Relaxed structures from a DFT study of SiCl4 adsorbed on fluorinated α-Al2O3(0001), with 5.1 terminal F and 5.1 bridging F per nm²

They can include metastable forms and reference structures, such as a clean host or a free molecule. Learned potentials proposed many of the starting structures, and made any amorphous part.

A slab (Al56Cl4F28O70Si), relaxed in r2SCAN+rVV10 with the first 42 atoms held:
159
Lattice="12.5758 0 0 -6.2879 10.891 0 0 0 32" pbc="T T F"
F 8.126 1.446 5.001
F 3.639 3.002 5.001
F -0.848 4.56 5
F 7.23 6.113 5.001
F 2.74 7.672 5
F -1.755 9.225 5
F 6.331 10.783 5
Al 0.031 0.167 6.603
Al 8.114 1.724 6.604
Al 3.624 3.28 6.603
Al -0.867 4.836 6.604
Al 7.217 6.391 6.604
Al 2.726 7.947 6.604
Al -1.766 9.503 6.603
F 8.436 0.029 7.319
F 3.944 1.585 7.319
F -0.547 3.14 7.318
F 7.538 4.697 7.318
F 3.046 6.253 7.318
F -1.444 7.808 7.318
F 6.639 9.364 7.318
O 11.106 0.622 7.385
O 1.325 1.072 7.357
O 6.614 2.178 7.385
O 9.409 2.628 7.357
O 2.123 3.734 7.385
O 4.918 4.184 7.357
O -2.368 5.29 7.385
O 0.427 5.74 7.357
O 5.716 6.846 7.385
O -4.065 7.295 7.357
O 1.225 8.402 7.385
O 4.02 8.852 7.357
O -3.267 9.957 7.385
O -0.472 10.407 7.357
Al 5.508 1.033 8.221
Al 1.017 2.589 8.221
Al 9.102 4.145 8.221
Al 4.61 5.701 8.221
Al 0.118 7.257 8.221
Al -4.372 8.813 8.221
Al 3.712 10.369 8.221
Al 2.664 0.47 8.542
Al 10.747 2.026 8.543
Al 6.256 3.582 8.543
Al 1.762 5.137 8.544
Al -2.727 6.693 8.542
Al 5.358 8.249 8.54
Al 0.866 9.805 8.543
O 4.29 0.111 9.469
O 6.813 0.528 9.491
O 9.611 0.901 9.469
O -0.202 1.666 9.469
O 2.323 2.082 9.489
O 5.12 2.456 9.47
O 7.883 3.218 9.47
O 10.407 3.634 9.489
O 0.625 4.01 9.47
O 3.39 4.776 9.469
O 5.913 5.194 9.484
O 8.713 5.566 9.464
O -1.101 6.333 9.468
O 1.423 6.748 9.487
O 4.219 7.123 9.465
O 6.982 7.892 9.46
O -3.066 8.308 9.484
O -0.272 8.68 9.468
O 2.491 9.447 9.467
O 5.016 9.862 9.487
O -4.76 10.237 9.466
Al 0.016 0.01 10.292
Al 8.102 1.565 10.301
Al 3.608 3.121 10.297
Al -0.888 4.678 10.302
Al 7.202 6.236 10.289
Al 2.708 7.79 10.29
Al -1.781 9.345 10.297
Al 5.379 1.032 10.823
Al 0.882 2.586 10.822
Al 8.968 4.142 10.824
Al 4.478 5.697 10.818
Al -0.02 7.251 10.824
Al -4.501 8.812 10.815
Al 3.581 10.367 10.82
O 11.155 0.516 11.629
O 6.664 2.075 11.642
O 2.17 3.623 11.631
O 7.446 4.807 11.631
O -2.313 5.174 11.624
O 2.965 6.361 11.649
O 5.762 6.739 11.624
O 8.285 7.162 11.629
O 1.269 8.294 11.625
O 3.795 8.708 11.644
O 6.563 9.476 11.642
O -3.217 9.852 11.629
O 8.359 0.144 11.653
O 1.105 0.931 11.652
O 3.868 1.695 11.657
O 9.189 2.486 11.663
O -0.627 3.247 11.664
O 4.696 4.041 11.653
O 0.204 5.594 11.651
O -1.53 7.915 11.656
O -0.692 10.266 11.653
Al 2.731 0.568 12.582
Al 10.814 2.124 12.591
Al 6.329 3.692 12.582
Al 1.826 5.236 12.576
Al -2.678 6.781 12.593
Al 5.429 8.347 12.564
Al 0.934 9.91 12.575
Al 12.465 0.004 12.883
Al 7.974 1.577 12.903
Al 3.479 3.117 12.891
Al -1.026 4.669 12.902
Al 7.079 6.231 12.88
Al 2.573 7.781 12.88
Al -1.914 9.335 12.891
O 6.868 0.426 13.738
O 2.371 1.976 13.74
O 5.961 5.097 13.734
F 8.656 5.696 13.684
O 1.47 6.642 13.732
O -3.024 8.204 13.738
O 5.074 9.748 13.716
F 9.543 0.979 13.812
O -0.422 1.513 13.769
F 5.042 2.568 13.822
O 7.674 3.105 13.776
O 10.451 3.524 13.768
F 0.55 4.121 13.812
O 3.168 4.633 13.761
O -1.317 6.19 13.762
F 4.14 7.242 13.798
O 6.763 7.744 13.754
F -0.348 8.793 13.808
O 2.266 9.294 13.754
F -4.835 10.346 13.8
O -2.215 10.856 13.766
Al 5.365 0.873 14.513
Al 0.868 2.428 14.515
Al 4.456 5.554 14.5
Al -0.03 7.097 14.514
Al -4.524 8.645 14.519
Al 3.576 10.166 14.504
Al 8.969 3.966 14.617
F 9.002 4.901 15.979
F 5.386 1.116 16.128
F 0.835 2.687 16.124
F 4.398 5.836 16.107
F -0.031 7.366 16.122
F -4.556 8.938 16.121
F 3.624 10.265 16.13
Cl 8.895 2.084 16.468
Cl 6.335 4.025 17.405
Si 7.878 2.935 18.087
Cl 9.184 4.048 19.123
Cl 7.238 1.368 19.165

A slab (Al56Cl4F28O70Si), relaxed in r2SCAN+rVV10 with the first 42 atoms held:
159
Lattice="12.5758 0 0 -6.2879 10.891 0 0 0 32" pbc="T T F"
F 8.126 1.446 5.001
F 3.639 3.002 5.001
F -0.848 4.56 5
F 7.23 6.113 5.001
F 2.74 7.672 5
F -1.755 9.225 5
F 6.331 10.783 5
Al 0.031 0.167 6.603
Al 8.114 1.724 6.604
Al 3.624 3.28 6.603
Al -0.867 4.836 6.604
Al 7.217 6.391 6.604
Al 2.726 7.947 6.604
Al -1.766 9.503 6.603
F 8.436 0.029 7.319
F 3.944 1.585 7.319
F -0.547 3.14 7.318
F 7.538 4.697 7.318
F 3.046 6.253 7.318
F -1.444 7.808 7.318
F 6.639 9.364 7.318
O 11.106 0.622 7.385
O 1.325 1.072 7.357
O 6.614 2.178 7.385
O 9.409 2.628 7.357
O 2.123 3.734 7.385
O 4.918 4.184 7.357
O -2.368 5.29 7.385
O 0.427 5.74 7.357
O 5.716 6.846 7.385
O -4.065 7.295 7.357
O 1.225 8.402 7.385
O 4.02 8.852 7.357
O -3.267 9.957 7.385
O -0.472 10.407 7.357
Al 5.508 1.033 8.221
Al 1.017 2.589 8.221
Al 9.102 4.145 8.221
Al 4.61 5.701 8.221
Al 0.118 7.257 8.221
Al -4.372 8.813 8.221
Al 3.712 10.369 8.221
Al 2.662 0.47 8.543
Al 10.748 2.025 8.543
Al 6.255 3.581 8.543
Al 1.764 5.137 8.542
Al -2.727 6.693 8.541
Al 5.357 8.25 8.543
Al 0.867 9.805 8.541
O 4.289 0.11 9.467
O 6.814 0.526 9.488
O 9.612 0.901 9.47
O -0.202 1.664 9.473
O 2.321 2.08 9.489
O 5.118 2.455 9.468
O 7.883 3.22 9.468
O 10.406 3.637 9.486
O 0.627 4.01 9.466
O 3.39 4.777 9.468
O 5.915 5.193 9.486
O 8.712 5.567 9.464
O -1.101 6.334 9.464
O 1.424 6.75 9.486
O 4.219 7.124 9.466
O 6.982 7.892 9.466
O -3.068 8.306 9.485
O -0.27 8.68 9.464
O 2.494 9.447 9.468
O 5.017 9.863 9.492
O -4.763 10.236 9.47
Al 0.015 0.009 10.306
Al 8.1 1.565 10.297
Al 3.606 3.122 10.297
Al -0.884 4.678 10.293
Al 7.201 6.235 10.29
Al 2.709 7.79 10.294
Al -1.781 9.344 10.291
Al 5.376 1.031 10.82
Al 0.882 2.585 10.824
Al 8.968 4.14 10.819
Al 4.475 5.698 10.821
Al -0.012 7.253 10.816
Al -4.507 8.812 10.821
Al 3.582 10.367 10.824
O 11.155 0.517 11.643
O 6.662 2.07 11.629
O 2.171 3.623 11.629
O 4.694 4.04 11.648
O 7.455 4.806 11.646
O -2.321 5.181 11.623
O 0.203 5.598 11.641
O 5.76 6.74 11.626
O 8.285 7.154 11.639
O -1.522 7.919 11.64
O 1.273 8.294 11.623
O 3.798 8.71 11.65
O -3.219 9.853 11.626
O -0.693 10.265 11.647
O 8.358 0.141 11.653
O 1.103 0.929 11.662
O 3.865 1.695 11.654
O 9.188 2.486 11.654
O -0.631 3.25 11.651
O 2.964 6.361 11.651
O 6.56 9.478 11.66
Al 2.732 0.569 12.582
Al 10.814 2.129 12.59
Al 6.319 3.681 12.576
Al 1.825 5.234 12.582
Al -2.66 6.793 12.566
Al 5.42 8.352 12.583
Al 0.932 9.904 12.577
Al 12.461 0.009 12.912
Al 7.969 1.562 12.892
Al 3.475 3.116 12.893
Al -1.016 4.676 12.886
Al 7.064 6.231 12.88
Al 2.575 7.782 12.886
Al -1.909 9.341 12.881
O 6.859 0.421 13.734
O 2.369 1.971 13.743
O 10.447 3.541 13.742
O 5.961 5.089 13.73
O 1.467 6.645 13.732
O -3.014 8.197 13.709
O 5.056 9.759 13.745
F 9.533 1.012 13.819
O -0.415 1.535 13.78
F 5.042 2.567 13.805
O 7.66 3.079 13.76
F 0.556 4.133 13.766
O 3.171 4.633 13.761
F 8.639 5.694 13.77
O -1.321 6.191 13.755
F 4.142 7.237 13.803
O 6.759 7.743 13.758
F -0.347 8.792 13.798
O 2.267 9.298 13.753
F -4.842 10.326 13.838
O -2.219 10.853 13.761
Al 5.359 0.872 14.516
Al 0.879 2.445 14.536
Al 8.94 4.008 14.505
Al 4.462 5.541 14.516
Al -0.033 7.096 14.515
Al -4.505 8.619 14.511
Al 3.55 10.202 14.523
F 5.338 1.141 16.122
F 0.945 2.961 16.084
F 8.83 4.393 16.085
F 4.448 5.816 16.12
F -0.051 7.372 16.119
F -4.412 8.716 16.132
F 3.454 10.414 16.136
Cl 0.243 0.059 16.878
Cl 10.559 2.464 17.348
Si 11.804 1.161 18.268
Cl 0.561 2.17 19.389
Cl 4.453 10.785 19.414

A slab (Al56Cl4F28O70Si), relaxed in r2SCAN+rVV10 with the first 42 atoms held:
159
Lattice="12.5758 0 0 -6.2879 10.891 0 0 0 32" pbc="T T F"
F 8.126 1.446 5.001
F 3.639 3.002 5.001
F -0.848 4.56 5
F 7.23 6.113 5.001
F 2.74 7.672 5
F -1.755 9.225 5
F 6.331 10.783 5
Al 0.031 0.167 6.603
Al 8.114 1.724 6.604
Al 3.624 3.28 6.603
Al -0.867 4.836 6.604
Al 7.217 6.391 6.604
Al 2.726 7.947 6.604
Al -1.766 9.503 6.603
F 8.436 0.029 7.319
F 3.944 1.585 7.319
F -0.547 3.14 7.318
F 7.538 4.697 7.318
F 3.046 6.253 7.318
F -1.444 7.808 7.318
F 6.639 9.364 7.318
O 11.106 0.622 7.385
O 1.325 1.072 7.357
O 6.614 2.178 7.385
O 9.409 2.628 7.357
O 2.123 3.734 7.385
O 4.918 4.184 7.357
O -2.368 5.29 7.385
O 0.427 5.74 7.357
O 5.716 6.846 7.385
O -4.065 7.295 7.357
O 1.225 8.402 7.385
O 4.02 8.852 7.357
O -3.267 9.957 7.385
O -0.472 10.407 7.357
Al 5.508 1.033 8.221
Al 1.017 2.589 8.221
Al 9.102 4.145 8.221
Al 4.61 5.701 8.221
Al 0.118 7.257 8.221
Al -4.372 8.813 8.221
Al 3.712 10.369 8.221
Al 2.663 0.47 8.542
Al 10.747 2.026 8.542
Al 6.257 3.582 8.543
Al 1.763 5.137 8.544
Al -2.727 6.694 8.542
Al 5.358 8.249 8.54
Al 0.866 9.805 8.543
O 4.29 0.111 9.468
O 6.813 0.527 9.49
O 9.611 0.9 9.469
O -0.203 1.667 9.47
O 2.322 2.082 9.489
O 5.12 2.455 9.47
O 7.884 3.218 9.47
O 10.407 3.634 9.489
O 0.625 4.011 9.471
O 3.39 4.776 9.469
O 5.914 5.194 9.485
O 8.713 5.566 9.463
O -1.099 6.335 9.467
O 1.424 6.748 9.486
O 4.221 7.123 9.465
O 6.982 7.893 9.46
O -3.066 8.308 9.483
O -0.271 8.68 9.467
O 2.492 9.446 9.467
O 5.016 9.862 9.488
O -4.762 10.238 9.466
Al 0.014 0.011 10.294
Al 8.101 1.565 10.299
Al 3.608 3.121 10.296
Al -0.888 4.679 10.301
Al 7.203 6.236 10.29
Al 2.709 7.788 10.289
Al -1.782 9.345 10.295
Al 5.377 1.032 10.822
Al 0.881 2.588 10.822
Al 8.97 4.142 10.824
Al 4.482 5.695 10.819
Al -0.019 7.251 10.822
Al -4.505 8.813 10.815
Al 3.581 10.366 10.82
O 11.151 0.518 11.632
O 6.664 2.071 11.64
O 2.169 3.624 11.633
O 7.451 4.801 11.635
O -2.308 5.18 11.615
O 2.969 6.359 11.649
O 5.764 6.737 11.625
O 8.284 7.163 11.626
O 1.271 8.29 11.623
O 3.798 8.707 11.646
O 6.56 9.478 11.645
O -3.22 9.853 11.627
O -0.694 10.265 11.649
O 8.357 0.14 11.652
O 1.101 0.933 11.653
O 3.865 1.694 11.656
O 9.188 2.486 11.663
O -0.627 3.25 11.665
O 4.696 4.039 11.652
O 0.207 5.595 11.653
O -1.53 7.916 11.654
Al 2.726 0.569 12.582
Al 10.809 2.134 12.592
Al 6.332 3.684 12.586
Al 1.832 5.235 12.576
Al -2.68 6.783 12.589
Al 5.431 8.344 12.569
Al 0.931 9.903 12.572
Al 12.457 0.007 12.885
Al 7.972 1.563 12.899
Al 3.479 3.117 12.89
Al -1.023 4.679 12.898
Al 7.084 6.227 12.883
Al 2.58 7.778 12.878
Al -1.918 9.338 12.886
O 6.863 0.417 13.737
O 2.367 1.978 13.741
O 5.969 5.09 13.73
F 8.677 5.702 13.667
O 1.476 6.64 13.731
O -3.023 8.206 13.736
O 2.263 9.289 13.749
O 5.07 9.748 13.725
F 9.534 0.976 13.818
O -0.433 1.518 13.768
F 5.042 2.567 13.812
O 7.673 3.074 13.79
O 10.439 3.553 13.757
F 0.547 4.121 13.823
O 3.173 4.633 13.763
O -1.312 6.198 13.765
F 4.144 7.234 13.805
O 6.766 7.742 13.755
F -0.347 8.797 13.801
F -4.841 10.349 13.801
O -2.219 10.856 13.763
Al 5.362 0.872 14.512
Al 0.862 2.426 14.514
Al 4.469 5.542 14.51
Al -0.021 7.109 14.502
Al -4.524 8.646 14.518
Al 3.566 10.163 14.506
Al 8.949 3.958 14.624
F 8.599 4.876 15.956
F 5.365 1.137 16.121
F 0.808 2.645 16.131
F 4.439 5.79 16.121
F -0.008 7.398 16.109
F -4.549 8.945 16.12
F 3.557 10.258 16.134
Cl 9.617 2.264 16.475
Cl -1.202 4.964 17.388
Si 10.26 3.443 18.083
Cl 8.648 4.081 19.084
Cl -1.21 2.196 19.201
